Relaxed structures from a DFT study of these cases:
- bis(ethylcyclopentadienyl)ruthenium adsorbed on a full inhibitor layer of hexanethiol (bound by HexSH → C6H13S* + ½ H2; 5.7 per nm²) on bare Ru(0001)
- the reaction Ru(EtCp)2 → C14H17Ru* + H* (by C-H scission; Ru(EtCp)2 = bis(ethylcyclopentadienyl)ruthenium) at a full inhibitor layer of hexanethiol (bound by HexSH → C6H13S* + ½ H2; 5.7 per nm²) on bare Ru(0001)
- the reaction [C6H13S]* + Ru(EtCp)2 → EtCp* + [C6H13S]Ru(EtCp) (Ru(EtCp)2 = bis(ethylcyclopentadienyl)ruthenium) at a full inhibitor layer of hexanethiol (bound by HexSH → C6H13S* + ½ H2; 5.7 per nm²) on bare Ru(0001)
- bis(ethylcyclopentadienyl)ruthenium adsorbed on a full inhibitor layer of hexanethiol (bound by HexSH → C6H13S* + ½ H2; 5.7 per nm²), less one molecule per cell, on bare Ru(0001)
- the reaction Ru(EtCp)2 → C14H17Ru* + H* (by C-H scission; Ru(EtCp)2 = bis(ethylcyclopentadienyl)ruthenium) at a full inhibitor layer of hexanethiol (bound by HexSH → C6H13S* + ½ H2; 5.7 per nm²), less one molecule per cell, on bare Ru(0001)
- the reaction [C6H13S]* + Ru(EtCp)2 → EtCp* + [C6H13S]Ru(EtCp) (Ru(EtCp)2 = bis(ethylcyclopentadienyl)ruthenium) at a full inhibitor layer of hexanethiol (bound by HexSH → C6H13S* + ½ H2; 5.7 per nm²), less one molecule per cell, on bare Ru(0001)

They can include metastable forms and reference structures, such as a clean host or a free molecule. Learned potentials proposed many of the starting structures, and made any amorphous part.

A slab (C62H122Ru101S8), relaxed in r2SCAN+rVV10 with the first 50 atoms held:
293
Lattice="13.485 0 0 -6.7425 11.6784 0 0 0 35" pbc="T T F"
Ru 0 1.557 6
Ru 2.697 1.557 6
Ru 5.394 1.557 6
Ru 8.091 1.557 6
Ru 10.788 1.557 6
Ru -1.349 3.893 6
Ru 1.348 3.893 6
Ru 4.045 3.893 6
Ru 6.742 3.893 6
Ru 9.439 3.893 6
Ru -2.697 6.229 6
Ru 0 6.229 6
Ru 2.697 6.229 6
Ru 5.394 6.229 6
Ru 8.091 6.229 6
Ru -4.046 8.564 6
Ru -1.349 8.564 6
Ru 1.348 8.564 6
Ru 4.045 8.564 6
Ru 6.742 8.564 6
Ru -5.394 10.9 6
Ru -2.697 10.9 6
Ru 0 10.9 6
Ru 2.697 10.9 6
Ru 5.394 10.9 6
Ru 1.348 0.779 8.126
Ru 4.045 0.779 8.126
Ru 6.742 0.779 8.126
Ru 9.439 0.779 8.126
Ru 12.136 0.779 8.126
Ru 0 3.114 8.126
Ru 2.697 3.114 8.126
Ru 5.394 3.114 8.126
Ru 8.091 3.114 8.126
Ru 10.788 3.114 8.126
Ru -1.349 5.45 8.126
Ru 1.348 5.45 8.126
Ru 4.045 5.45 8.126
Ru 6.742 5.45 8.126
Ru 9.439 5.45 8.126
Ru -2.697 7.786 8.126
Ru 0 7.786 8.126
Ru 2.697 7.786 8.126
Ru 5.394 7.786 8.126
Ru 8.091 7.786 8.126
Ru -4.046 10.121 8.126
Ru -1.349 10.121 8.126
Ru 1.348 10.121 8.126
Ru 4.045 10.121 8.126
Ru 6.742 10.121 8.126
Ru 0.001 1.563 10.231
Ru 8.092 1.557 10.231
Ru 4.041 3.893 10.23
Ru 9.427 3.913 10.248
Ru -0.004 6.231 10.231
Ru 5.387 6.237 10.237
Ru -4.037 8.558 10.238
Ru -1.347 8.565 10.241
Ru 1.345 8.56 10.228
Ru 4.031 8.566 10.235
Ru -5.392 10.907 10.228
Ru -2.699 10.896 10.244
Ru 2.7 10.902 10.248
Ru 2.688 1.56 10.262
Ru 5.401 1.56 10.251
Ru 10.792 1.564 10.256
Ru -1.362 3.886 10.267
Ru 1.341 3.869 10.267
Ru 6.746 3.894 10.265
Ru -2.716 6.232 10.256
Ru 2.697 6.235 10.257
Ru 8.121 6.216 10.281
Ru 6.736 8.57 10.252
Ru 0.01 10.906 10.254
Ru 5.394 10.907 10.254
Ru 1.345 0.771 12.343
Ru 4.079 0.777 12.306
Ru 6.734 0.77 12.321
Ru 9.425 0.762 12.274
Ru 12.083 0.814 12.322
Ru 5.41 3.119 12.326
Ru 8.059 3.089 12.311
Ru 10.778 3.097 12.318
Ru -1.302 5.423 12.287
Ru 4.039 5.443 12.303
Ru 1.356 5.452 12.261
Ru 6.716 5.47 12.314
Ru -2.684 7.785 12.299
Ru 0.012 7.791 12.296
Ru 2.734 7.776 12.327
Ru 5.407 7.77 12.292
Ru 8.059 7.799 12.307
Ru -4.044 10.117 12.298
Ru -1.346 10.12 12.313
Ru 1.364 10.125 12.32
Ru 6.739 10.124 12.302
Ru 4.059 10.151 12.315
Ru 2.703 3.117 12.366
Ru -0.046 3.176 12.374
Ru 9.456 5.482 12.6
H 1.317 2.301 13.35
S 1.3 8.578 14.037
S 5.4 0.034 14.116
S 4.072 3.963 14.07
S 6.692 7.139 14.143
S -5.283 10.911 14.056
S 9.173 3.745 14.162
C -0.255 4.347 14.182
H -0.691 5.392 14.183
S -2.862 6.76 14.329
S 4.628 11.334 14.25
H 0.793 4.565 14.469
H -1.067 2.577 15.215
H 9.76 1.159 15.345
H 2.494 11.135 15.346
C -0.961 3.653 15.38
H 7.228 4.331 15.417
H -4.548 8.147 15.43
H -2.927 8.856 15.43
H 6.102 9.084 15.424
C 10.085 0.128 15.507
H -1.967 4.07 15.465
H 4.843 7.848 15.523
H 2.304 0.83 15.605
H 6.133 1.766 15.573
H 4.606 5.647 15.646
C -3.492 7.938 15.616
C 5.921 8.02 15.601
H 7.188 0.349 15.68
C 6.146 0.68 15.691
C 8.285 4.344 15.693
C 3.984 4.755 15.739
C -4.629 11.436 15.7
H 8.593 5.385 15.797
H -0.227 7.991 15.769
C 0.624 8.678 15.759
H 0.238 9.697 15.843
H -3.671 10.921 15.788
H 2.941 5.064 15.856
C -0.154 3.909 16.602
H 5.446 3.499 16.689
H 2.037 7.356 16.696
H -6.517 11.584 16.726
H 8.165 2.531 16.848
C 1.628 8.362 16.849
H 2.475 9.055 16.791
C 5.405 0.21 16.926
H 4.371 0.56 16.884
C 4.438 3.876 16.887
H -0.33 6.111 16.853
H 6.426 6.43 16.944
C 6.496 7.522 16.91
H -5.732 10.029 16.882
H 4.496 10.627 16.87
H -1.38 10.791 16.93
C -5.54 11.107 16.862
C 3.989 11.601 16.87
H 11.518 0.675 17.011
H 0.696 1.91 17.016
H 3.782 3.002 16.964
C 8.566 3.546 16.953
H -2.178 6.991 17.022
C -3.203 7.379 16.998
H 7.566 7.747 16.954
H 9.648 3.448 17.104
C 0.694 2.963 17.242
C 0.137 5.188 17.16
H 9.642 6.511 17.192
H 6.885 4.451 17.941
H -2.708 9.248 17.935
H 2.21 10.94 17.895
C 3.028 11.653 18.05
H 2.1 0.926 18.131
H 9.296 0.962 18.101
C 1.178 5.037 18.124
H 4.732 7.88 18.098
C 5.802 8.123 18.129
C -3.367 8.392 18.123
H -4.389 8.788 18.125
H 5.867 9.217 18.084
H 7.123 0.516 18.199
C 6.046 0.708 18.218
C 1.521 3.648 18.181
C 7.932 4.241 18.165
C 4.406 4.683 18.185
H 3.479 5.253 18.204
H 5.195 5.436 18.161
H 0.132 7.717 18.25
C 0.949 8.448 18.215
C -4.897 11.539 18.176
H 5.929 1.794 18.264
H 8.397 5.227 18.287
H 0.468 9.43 18.317
H -3.946 11.015 18.288
H 1.601 5.822 18.724
H 2.253 3.198 18.826
Ru -0.496 3.909 18.818
H 10.693 2.197 18.934
H 10.277 4.856 19.087
H 13.469 0.003 19.243
H 2.542 7.382 19.231
H 4.355 0.166 19.431
H 4.024 2.908 19.377
C 6.4 7.635 19.445
C 1.864 8.225 19.414
H 4.094 10.316 19.356
H -1.091 10.667 19.441
C -5.751 11.281 19.406
C 3.728 11.348 19.37
C 5.445 0.067 19.464
H 11.367 0.289 19.452
H 7.272 2.684 19.508
H 8.977 2.948 19.531
C 11.239 2.889 19.549
C 8.027 3.47 19.481
C 4.526 3.879 19.477
H 6.333 6.543 19.497
H -2 7.476 19.494
C -3.049 7.796 19.487
H 7.474 7.86 19.464
H 2.516 9.091 19.547
H -5.872 10.2 19.542
C -2.462 4.298 19.625
H -3.645 6.886 19.63
H 5.57 3.638 19.67
C -1.14 2.568 20.393
H 9.176 0.912 20.539
C -1.492 4.84 20.518
H 2.884 4.81 20.502
H 0.463 7.069 20.542
H -2.765 9.669 20.501
H 1.986 10.898 20.548
H 1.579 1.308 20.561
H -0.722 1.588 20.554
H 8.58 5.198 20.64
H 4.657 8.045 20.634
H 5.844 9.329 20.643
C 2.847 11.577 20.59
C 1.599 0.216 20.663
C 7.905 4.339 20.729
C 3.951 4.626 20.675
H 4.421 5.615 20.734
C 1.066 7.973 20.688
C 5.735 8.24 20.675
C -3.312 8.735 20.655
H -4.373 9.005 20.663
H -4.087 11.616 20.715
C 5.96 0.653 20.774
H 7.051 0.674 20.752
H 5.638 1.696 20.848
H 6.898 4.763 20.798
H -1.396 5.876 20.801
H 0.351 8.795 20.824
C -0.659 3.777 20.989
H 1.224 3.183 21.782
H 2.631 6.996 21.828
H 13.326 0.004 21.933
C 1.926 7.825 21.935
C 3.58 11.408 21.913
H 11.077 0.511 22.034
H 3.682 2.892 21.951
H 9.268 3.209 21.972
C 8.236 3.571 22.002
C 0.423 3.892 22.012
C 4.134 3.888 21.994
H 0.867 4.892 21.961
C 6.304 7.708 21.984
H -1.855 7.93 22.047
H 7.385 7.869 22.035
C -2.929 8.134 22
H 4.089 10.442 21.967
H -0.903 10.534 21.989
C -5.83 11.469 21.954
C -1.244 11.574 22.012
H 7.583 2.702 22.122
H 6.131 6.634 22.083
H 2.508 8.731 22.122
H -5.721 10.393 22.116
H -2.334 11.558 22.093
H 5.193 3.757 22.231
H -3.451 7.187 22.17
H 1.336 0.302 22.821
H 3.67 4.427 22.823
H 1.318 7.632 22.821
H 5.852 8.2 22.848
H -3.173 8.805 22.825
H 2.896 11.477 22.762
H 5.89 0.353 22.923
H 8.125 4.198 22.89
C -0.103 3.63 23.425
H -0.528 2.626 23.497
H -0.888 4.342 23.685
H 0.696 3.715 24.165

A slab (C48H104Ru100S8), relaxed in r2SCAN+rVV10 with the first 50 atoms held:
260
Lattice="13.485 0 0 -6.7425 11.6784 0 0 0 30" pbc="T T F"
Ru 0 1.557 6
Ru 2.697 1.557 6
Ru 5.394 1.557 6
Ru 8.091 1.557 6
Ru 10.788 1.557 6
Ru -1.349 3.893 6
Ru 1.348 3.893 6
Ru 4.045 3.893 6
Ru 6.742 3.893 6
Ru 9.439 3.893 6
Ru -2.697 6.229 6
Ru 0 6.229 6
Ru 2.697 6.229 6
Ru 5.394 6.229 6
Ru 8.091 6.229 6
Ru -4.046 8.564 6
Ru -1.349 8.564 6
Ru 1.348 8.564 6
Ru 4.045 8.564 6
Ru 6.742 8.564 6
Ru -5.394 10.9 6
Ru -2.697 10.9 6
Ru 0 10.9 6
Ru 2.697 10.9 6
Ru 5.394 10.9 6
Ru 1.348 0.779 8.126
Ru 4.045 0.779 8.126
Ru 6.742 0.779 8.126
Ru 9.439 0.779 8.126
Ru 12.136 0.779 8.126
Ru 0 3.114 8.126
Ru 2.697 3.114 8.126
Ru 5.394 3.114 8.126
Ru 8.091 3.114 8.126
Ru 10.788 3.114 8.126
Ru -1.349 5.45 8.126
Ru 1.348 5.45 8.126
Ru 4.045 5.45 8.126
Ru 6.742 5.45 8.126
Ru 9.439 5.45 8.126
Ru -2.697 7.786 8.126
Ru 0 7.786 8.126
Ru 2.697 7.786 8.126
Ru 5.394 7.786 8.126
Ru 8.091 7.786 8.126
Ru -4.046 10.121 8.126
Ru -1.349 10.121 8.126
Ru 1.348 10.121 8.126
Ru 4.045 10.121 8.126
Ru 6.742 10.121 8.126
Ru -0.005 1.575 10.239
Ru 8.095 1.552 10.232
Ru 4.039 3.891 10.234
Ru 9.434 3.906 10.247
Ru -2.709 6.227 10.229
Ru 2.696 6.228 10.25
Ru 5.39 6.236 10.236
Ru -4.044 8.559 10.229
Ru -1.349 8.564 10.235
Ru 1.346 8.557 10.229
Ru 4.034 8.561 10.233
Ru -5.396 10.909 10.236
Ru -2.698 10.895 10.245
Ru 2.687 1.557 10.251
Ru 5.397 1.561 10.258
Ru 10.79 1.56 10.265
Ru -1.361 3.898 10.289
Ru 1.34 3.887 10.256
Ru 6.741 3.891 10.261
Ru -0.003 6.22 10.254
Ru 8.123 6.206 10.286
Ru 6.733 8.57 10.251
Ru 0.01 10.902 10.256
Ru 2.703 10.901 10.255
Ru 5.398 10.905 10.253
Ru 1.343 0.804 12.324
Ru 4.066 0.782 12.308
Ru 6.73 0.766 12.322
Ru 9.428 0.755 12.284
Ru 12.097 0.814 12.34
Ru 0.007 3.111 12.305
Ru 2.659 3.111 12.343
Ru 5.408 3.115 12.325
Ru 8.065 3.082 12.304
Ru 10.822 3.097 12.33
Ru -1.286 5.435 12.35
Ru 1.323 5.421 12.285
Ru 4.028 5.437 12.307
Ru 6.71 5.469 12.319
Ru -2.688 7.811 12.281
Ru 0.02 7.79 12.297
Ru 2.73 7.762 12.329
Ru 5.409 7.763 12.293
Ru 8.064 7.796 12.309
Ru -4.042 10.106 12.298
Ru -1.351 10.115 12.317
Ru 1.363 10.129 12.327
Ru 4.056 10.137 12.309
Ru 6.746 10.119 12.308
Ru 9.443 5.433 12.567
S 1.328 8.56 14.039
S -5.296 10.937 14.03
S 5.393 0.038 14.117
S 3.943 3.951 14.073
S -2.601 6.484 14.091
S 6.721 7.068 14.128
S 9.171 3.725 14.16
S 4.63 11.307 14.24
H 9.839 1.156 15.394
H 7.168 4.145 15.414
H 4.743 7.671 15.385
H 2.524 11.147 15.409
C 10.138 0.116 15.541
H 6.028 8.875 15.539
H 6.212 1.762 15.551
H 2.359 4.931 15.551
H -4.13 7.533 15.588
C 5.81 7.804 15.583
H -2.544 8.321 15.605
H 7.181 0.282 15.689
C 6.162 0.678 15.686
C 8.223 4.264 15.673
C 3.417 4.689 15.689
C -3.053 7.356 15.675
H -0.055 7.52 15.674
C 0.576 8.411 15.722
H -3.624 10.978 15.694
C -4.667 11.298 15.728
H 2.044 0.709 15.812
H 8.425 5.332 15.774
H 3.979 5.621 15.778
H -0.072 9.291 15.802
H -5.398 9.538 16.721
H 8.297 2.45 16.82
H 3.096 2.848 16.752
H 2.117 7.378 16.799
H 2.323 9.124 16.769
H 7.004 10.926 16.818
C 5.388 0.281 16.926
H 11.701 0.562 16.936
H 4.387 0.719 16.889
H 4.719 3.508 16.918
C 8.616 3.493 16.916
C 3.656 3.782 16.876
H 6.036 6.088 16.854
H -1.606 6.366 16.917
C -2.676 6.603 16.932
C 6.253 7.163 16.881
C 1.573 8.328 16.859
H 4.505 10.549 16.88
C -5.428 10.627 16.851
H -1.492 10.869 16.94
C 4.095 11.568 16.874
H 9.71 3.472 17.011
H -3.198 5.643 16.969
H 7.343 7.247 16.976
H 4.503 7.725 18.013
C 9.96 0.074 18.105
H 9.53 1.08 18.112
H 6.912 4.079 18.105
H 2.178 4.699 18.147
C 5.595 7.79 18.105
H -2.439 8.365 18.148
H 5.833 8.86 18.136
H 2.371 11.054 18.061
H 7.111 0.332 18.223
C 6.085 0.718 18.21
H 6.173 1.812 18.219
C 8.008 4.116 18.17
C 3.253 4.475 18.174
H 8.264 5.183 18.201
H 3.763 5.446 18.229
C -3.004 7.424 18.177
H -4.065 7.71 18.154
H 0.025 7.709 18.22
C 0.846 8.436 18.198
H -3.763 10.662 18.207
C -4.803 11.009 18.189
H 1.987 0.427 18.258
H 0.373 9.426 18.266
H 11.568 0.565 19.443
H 3.044 2.717 19.407
H 4.646 3.432 19.439
C 3.575 3.678 19.429
H 5.773 6.066 19.385
C 6.043 7.13 19.403
H 2.192 7.223 19.361
C 1.729 8.217 19.418
H 2.556 8.938 19.41
H 7.923 9.374 19.367
C -5.525 10.47 19.414
H 4.456 10.53 19.371
H 6.917 10.812 19.409
C 3.995 11.526 19.396
C 5.355 0.26 19.467
H 4.329 0.644 19.453
H 8.159 2.401 19.465
C 8.461 3.454 19.465
H 9.559 3.454 19.509
H -3.299 5.771 19.523
H -1.661 6.39 19.508
C -2.714 6.698 19.483
H 7.141 7.153 19.46
H -1.475 10.842 19.457
H 4.371 7.779 20.584
C 5.464 7.784 20.65
H -4.07 7.886 20.646
H 2.329 10.929 20.61
H 1.944 0.316 20.74
H 9.419 0.967 20.665
H 6.811 4.128 20.668
C 7.907 4.139 20.708
C 3.222 4.43 20.705
H 2.151 4.663 20.701
H 8.19 5.198 20.691
H 3.74 5.396 20.698
C -3.028 7.548 20.707
H 0.112 7.632 20.7
C 0.948 8.34 20.721
H -2.415 8.458 20.678
H 5.762 8.838 20.668
H -3.811 10.55 20.699
C -4.849 10.898 20.711
C 3.148 11.658 20.653
H 7.069 0.323 20.759
C 6.04 0.699 20.752
H 6.12 1.792 20.756
H 0.493 9.338 20.772
H 2.243 7.1 21.941
C 5.904 7.105 21.94
C 3.946 11.46 21.933
C 5.315 0.236 22.007
H 11.482 0.529 22.015
H 4.295 0.625 22.033
H 3.036 2.718 22.021
H 4.647 3.431 22.001
C 8.379 3.501 22.007
C 3.579 3.665 21.971
H 5.567 6.065 21.974
C -2.805 6.816 22.022
H 6.994 7.095 22.027
C 1.795 8.097 21.963
H 2.609 8.822 22.032
H 7.917 9.292 21.978
C -5.544 10.385 21.963
H 4.418 10.475 21.954
H 6.907 10.736 22.012
H -1.49 10.823 22.045
H 8.038 2.465 22.085
H 9.472 3.489 22.063
H 10.063 5.917 22.075
H -1.763 6.507 22.129
H 5.504 7.615 22.82
H 3.314 11.547 22.82
H 5.822 0.574 22.913
H 8.007 4.042 22.88
H 3.338 4.235 22.87
H -3.057 7.442 22.88
H 1.201 8.175 22.875
H -5.035 10.718 22.869
